Relaxed structures: Fm-3m Li2O(111) on R-3 MnTiO3(0001)

7 cells of Li2O(111) on 3 of MnTiO3(0001), with [2-31] along [10-10]; the film is strained by +3.7% and +3.7% in the plane and −1.6% along its normal. The learned potential PET-MAD placed the film on the substrate, for up to three pairs of terminations. DFT then relaxed up to 6 Å on each side of the interface, with the rest of the substrate held and the rest of the film rigid, and the same atoms of each slab alone.

The interface (98 Li, 24 Mn, 121 O and 24 Ti atoms), relaxed in r2SCAN+rVV10:
267
Lattice="0 8.8559 0 -7.6695 -4.428 0 0 0 50.4" pbc="T T F"
Mn -5.116 -0.001 7.669
Mn -0.003 -0.001 7.669
Mn -2.56 4.427 7.669
O -6.019 -1.655 7.947
O -3.23 0.045 7.945
O -6.096 1.609 7.944
O -0.983 1.609 7.944
O -3.463 2.773 7.947
O -5.787 4.473 7.945
O -0.673 4.473 7.945
O -3.54 6.037 7.944
O -0.906 7.2 7.947
Ti -2.56 -1.476 8.745
Ti -5.116 2.952 8.745
Ti -0.003 2.952 8.745
Ti -5.116 -2.952 9.262
Ti -2.559 1.476 9.262
Ti -0.003 5.904 9.262
O -6.808 -2.814 10.115
O -4.146 -1.554 10.115
O -6.943 -0.06 10.114
O -1.83 -0.06 10.114
O -4.251 1.614 10.115
O -6.702 2.873 10.115
O -1.589 2.873 10.115
O -4.387 4.368 10.114
O -1.695 6.042 10.115
Mn -5.113 0.001 11.047
Mn 0 0.001 11.047
Mn -2.557 4.429 11.047
Mn -2.557 -1.475 11.617
Mn -5.113 2.953 11.617
Mn 0 2.953 11.617
O -5.793 -1.405 12.516
O -3.556 0.113 12.516
O -5.99 1.292 12.516
O -0.877 1.292 12.516
O -3.237 3.023 12.516
O -6.112 4.542 12.516
O -0.999 4.541 12.516
O -3.433 5.72 12.516
O -0.68 7.45 12.516
Ti -5.113 -2.952 13.348
Ti -2.557 1.476 13.348
Ti 0 5.904 13.348
Ti -5.113 0 13.897
Ti 0 0 13.897
Ti -2.557 4.428 13.897
O -6.67 -3.066 14.73
O -4.433 -1.547 14.73
O -6.792 0.184 14.73
O -1.679 0.184 14.73
O -4.114 1.362 14.73
O -6.989 2.881 14.73
O -1.876 2.882 14.73
O -4.236 4.612 14.73
O -1.557 5.79 14.73
Mn -2.557 -1.476 15.629
Mn -5.113 2.952 15.629
Mn 0 2.952 15.629
Mn -5.113 -2.952 16.331
Mn -2.557 1.476 16.331
Mn 0 5.904 16.331
O -6.112 -1.363 17.231
O -3.433 -0.184 17.231
O -5.793 1.546 17.231
O -0.68 1.547 17.231
O -3.556 3.066 17.231
O -5.99 4.244 17.231
O -0.877 4.244 17.231
O -3.237 5.974 17.231
O -0.999 7.493 17.231
Ti -5.113 0 18.063
Ti 0 0 18.063
Ti -2.557 4.428 18.063
Ti -2.557 -1.476 18.612
Ti -5.113 2.952 18.612
Ti 0 2.952 18.612
O -6.989 -3.023 19.445
O -4.236 -1.292 19.445
O -6.67 -0.114 19.445
O -1.557 -0.114 19.445
O -4.433 1.405 19.445
O -6.792 3.136 19.445
O -1.679 3.136 19.445
O -4.114 4.314 19.445
O -1.876 5.834 19.445
Mn -5.116 -2.95 20.285
Mn -2.552 1.478 20.306
Mn -0.002 5.905 20.288
Mn -5.116 0.027 21.034
Mn -7.65 4.414 21.029
Mn -2.586 4.419 21.031
O -5.994 -1.661 21.843
O -0.686 4.478 21.843
O -3.232 0.079 21.891
O -6.104 1.617 21.927
O -0.984 1.577 21.877
O -5.793 4.476 21.948
O -3.561 6.041 21.863
O -0.906 7.201 21.882
O -3.459 2.783 21.953
Ti -7.654 -1.469 22.699
Ti -2.568 -1.468 22.76
Ti -5.129 2.935 22.857
Ti -2.561 1.45 23.24
Ti -5.082 5.918 23.198
Ti -0.062 5.896 23.205
O -4.149 -1.545 24.042
O -7.009 -0.022 24.033
O -1.761 5.97 24.021
O -6.692 -2.683 24.096
O -1.896 -0.085 24.114
O -4.206 1.663 24.134
O -1.478 2.727 24.077
O -6.803 2.836 24.115
O -4.411 4.427 24.144
Mn -0.005 0.14 24.736
Mn -2.475 4.26 24.862
Mn -5.12 -0.003 24.984
Li -7.555 -1.404 25.406
Li -3.073 6.635 25.419
Li -5.291 4.605 25.832
Li -7.009 2.011 25.889
Li -3.93 2.226 25.987
Li -1.877 -0.337 26.261
O -0.18 0.875 26.627
O -6.397 -0.377 26.691
O -3.572 0.41 26.685
O -2.336 3.574 26.708
O -5.526 2.947 26.826
O -1.11 6.775 26.797
O -4.382 6.006 26.857
Li -1.827 1.793 27.116
Li -6.335 -2.41 27.191
Li -4.641 -1.035 27.158
Li -0.839 4.838 27.174
Li -5.274 1.124 27.427
Li -7.315 3.591 27.369
Li -4.003 4.175 27.443
Li -2.758 6.562 27.603
Li -6.684 -0.356 28.592
Li -3.285 0.384 28.575
Li -0.146 0.98 28.631
Li -5.527 2.947 28.707
Li -2.215 3.512 28.652
Li -0.962 6.698 28.698
Li -4.553 5.97 28.774
O -6.309 -2.211 29.267
O -3.006 -1.574 29.314
O -5.178 0.966 29.322
O -1.883 1.625 29.256
O -7.352 3.541 29.337
O -0.777 4.775 29.262
O -4.058 4.146 29.351
Li -1.54 -0.295 29.944
Li -3.704 2.237 29.934
Li -0.423 2.865 29.938
Li -4.799 -0.882 29.95
Li -6.946 1.564 29.956
Li -5.971 4.77 29.975
Li -2.604 5.401 29.96
Li -6.269 -2.189 31.247
Li -2.982 -1.556 31.247
Li -5.174 0.974 31.247
Li -1.887 1.607 31.247
Li -7.365 3.505 31.247
Li -4.078 4.137 31.247
Li -0.791 4.77 31.247
O -4.809 -0.924 31.895
O -1.522 -0.291 31.895
O -7 1.607 31.895
O -3.713 2.239 31.895
O -0.426 2.872 31.895
O -5.904 4.77 31.895
O -2.617 5.402 31.895
Li -6.635 -0.291 32.544
Li -3.348 0.342 32.544
Li -0.061 0.974 32.544
Li -5.539 2.872 32.544
Li -2.252 3.505 32.544
Li -4.443 6.035 32.544
Li -1.157 6.667 32.544
Li -4.809 -0.924 33.842
Li -1.522 -0.291 33.842
Li -7 1.607 33.842
Li -3.713 2.239 33.842
Li -0.426 2.872 33.842
Li -5.904 4.77 33.842
Li -2.617 5.402 33.842
O -6.635 -0.291 34.49
O -3.348 0.342 34.49
O -0.061 0.974 34.49
O -5.539 2.872 34.49
O -2.252 3.505 34.49
O -4.443 6.035 34.49
O -1.157 6.667 34.49
Li -6.269 -2.189 35.139
Li -2.982 -1.556 35.139
Li -5.174 0.974 35.139
Li -1.887 1.607 35.139
Li -7.365 3.505 35.139
Li -4.078 4.137 35.139
Li -0.791 4.77 35.139
Li -6.635 -0.291 36.436
Li -3.348 0.342 36.436
Li -0.061 0.974 36.436
Li -5.539 2.872 36.436
Li -2.252 3.505 36.436
Li -4.443 6.035 36.436
Li -1.157 6.667 36.436
O -6.269 -2.189 37.085
O -2.982 -1.556 37.085
O -5.174 0.974 37.085
O -1.887 1.607 37.085
O -7.365 3.505 37.085
O -4.078 4.137 37.085
O -0.791 4.77 37.085
Li -4.809 -0.924 37.733
Li -1.522 -0.291 37.733
Li -7 1.607 37.733
Li -3.713 2.239 37.733
Li -0.426 2.872 37.733
Li -5.904 4.77 37.733
Li -2.617 5.402 37.733
Li -6.268 -2.191 39.02
Li -2.981 -1.558 39.02
Li -5.173 0.972 39.02
Li -1.886 1.605 39.02
Li -7.364 3.502 39.02
Li -4.077 4.135 39.02
Li -0.79 4.768 39.02
O -4.812 -0.926 39.659
O -1.525 -0.294 39.659
O -7.003 1.604 39.659
O -3.716 2.236 39.659
O -0.429 2.869 39.659
O -5.907 4.767 39.659
O -2.621 5.399 39.659
Li -6.632 -0.293 40.3
Li -3.345 0.34 40.3
Li -0.058 0.973 40.3
Li -5.537 2.87 40.3
Li -2.25 3.503 40.3
Li -4.441 6.033 40.3
Li -1.154 6.666 40.3
Li -4.811 -0.927 41.591
Li -1.524 -0.294 41.591
Li -7.002 1.604 41.591
Li -3.715 2.236 41.591
Li -0.428 2.869 41.591
Li -5.906 4.766 41.591
Li -2.619 5.399 41.591
O -6.633 -0.292 42.237
O -3.346 0.341 42.237
O -0.059 0.973 42.237
O -5.537 2.871 42.237
O -2.25 3.504 42.237
O -4.442 6.034 42.237
O -1.155 6.667 42.237
Li -6.267 -2.191 42.837
Li -2.98 -1.559 42.837
Li -5.172 0.972 42.837
Li -1.885 1.604 42.837
Li -7.363 3.502 42.837
Li -4.076 4.134 42.837
Li -0.789 4.767 42.837

The strained slab of Fm-3m Li2O(111) alone (98 Li and 49 O atoms), relaxed in r2SCAN+rVV10:
147
Lattice="0 8.8559 0 -7.6695 -4.428 0 0 0 30.24" pbc="T T F"
Li -4.812 -0.923 6.752
Li -1.525 -0.291 6.752
Li -7.003 1.607 6.752
Li -3.716 2.239 6.752
Li -0.429 2.872 6.752
Li -5.907 4.77 6.752
Li -2.62 5.402 6.752
O -6.638 -0.291 7.348
O -3.351 0.341 7.348
O -0.064 0.974 7.348
O -5.542 2.872 7.348
O -2.255 3.504 7.348
O -4.446 6.035 7.348
O -1.159 6.667 7.348
Li -6.273 -2.189 8
Li -2.986 -1.556 8
Li -5.177 0.974 8
Li -1.89 1.607 8
Li -7.368 3.505 8
Li -4.081 4.137 8
Li -0.794 4.77 8
Li -6.638 -0.291 9.297
Li -3.351 0.342 9.297
Li -0.064 0.974 9.297
Li -5.543 2.872 9.297
Li -2.256 3.505 9.297
Li -4.447 6.035 9.297
Li -1.16 6.668 9.297
O -6.273 -2.188 9.941
O -2.986 -1.556 9.941
O -5.177 0.974 9.941
O -1.89 1.607 9.941
O -7.369 3.505 9.941
O -4.082 4.137 9.941
O -0.795 4.77 9.941
Li -4.812 -0.923 10.585
Li -1.525 -0.291 10.585
Li -7.004 1.607 10.585
Li -3.717 2.239 10.585
Li -0.43 2.872 10.585
Li -5.908 4.77 10.585
Li -2.621 5.402 10.585
Li -6.273 -2.188 11.877
Li -2.986 -1.556 11.877
Li -5.178 0.975 11.877
Li -1.891 1.607 11.877
Li -7.369 3.505 11.877
Li -4.082 4.137 11.877
Li -0.795 4.77 11.877
O -4.812 -0.923 12.526
O -1.526 -0.291 12.526
O -7.004 1.607 12.526
O -3.717 2.24 12.526
O -0.43 2.872 12.526
O -5.908 4.77 12.526
O -2.621 5.402 12.526
Li -6.638 -0.291 13.175
Li -3.352 0.342 13.175
Li -0.065 0.975 13.175
Li -5.543 2.872 13.175
Li -2.256 3.505 13.175
Li -4.447 6.035 13.175
Li -1.16 6.668 13.175
Li -4.812 -0.923 14.472
Li -1.526 -0.291 14.472
Li -7.004 1.607 14.472
Li -3.717 2.24 14.472
Li -0.43 2.872 14.472
Li -5.908 4.77 14.472
Li -2.621 5.402 14.472
O -6.638 -0.291 15.121
O -3.352 0.342 15.121
O -0.065 0.975 15.121
O -5.543 2.872 15.121
O -2.256 3.505 15.121
O -4.447 6.035 15.121
O -1.16 6.668 15.121
Li -6.273 -2.188 15.769
Li -2.986 -1.556 15.769
Li -5.178 0.975 15.769
Li -1.891 1.607 15.769
Li -7.369 3.505 15.769
Li -4.082 4.137 15.769
Li -0.795 4.77 15.769
Li -6.638 -0.291 17.067
Li -3.352 0.342 17.067
Li -0.065 0.975 17.067
Li -5.543 2.872 17.067
Li -2.256 3.505 17.067
Li -4.447 6.035 17.067
Li -1.16 6.668 17.067
O -6.273 -2.188 17.715
O -2.986 -1.556 17.715
O -5.178 0.975 17.715
O -1.891 1.607 17.715
O -7.369 3.505 17.715
O -4.082 4.137 17.715
O -0.795 4.77 17.715
Li -4.812 -0.923 18.364
Li -1.526 -0.291 18.364
Li -7.004 1.607 18.364
Li -3.717 2.24 18.364
Li -0.43 2.872 18.364
Li -5.908 4.77 18.364
Li -2.621 5.402 18.364
Li -6.272 -2.19 19.65
Li -2.985 -1.558 19.65
Li -5.176 0.973 19.65
Li -1.889 1.605 19.65
Li -7.368 3.503 19.65
Li -4.081 4.135 19.65
Li -0.794 4.768 19.65
O -4.816 -0.926 20.29
O -1.529 -0.294 20.29
O -7.007 1.604 20.29
O -3.72 2.237 20.29
O -0.433 2.869 20.29
O -5.911 4.767 20.29
O -2.624 5.4 20.29
Li -6.636 -0.292 20.93
Li -3.349 0.34 20.93
Li -0.062 0.973 20.93
Li -5.54 2.871 20.93
Li -2.253 3.503 20.93
Li -4.445 6.033 20.93
Li -1.158 6.666 20.93
Li -4.814 -0.926 22.221
Li -1.527 -0.294 22.221
Li -7.006 1.604 22.221
Li -3.719 2.236 22.221
Li -0.432 2.869 22.221
Li -5.91 4.767 22.221
Li -2.623 5.399 22.221
O -6.637 -0.291 22.867
O -3.35 0.341 22.867
O -0.063 0.974 22.867
O -5.541 2.871 22.867
O -2.254 3.504 22.867
O -4.445 6.034 22.867
O -1.159 6.667 22.867
Li -6.271 -2.191 23.468
Li -2.984 -1.558 23.468
Li -5.175 0.972 23.468
Li -1.889 1.604 23.468
Li -7.367 3.502 23.468
Li -4.08 4.135 23.468
Li -0.793 4.767 23.468
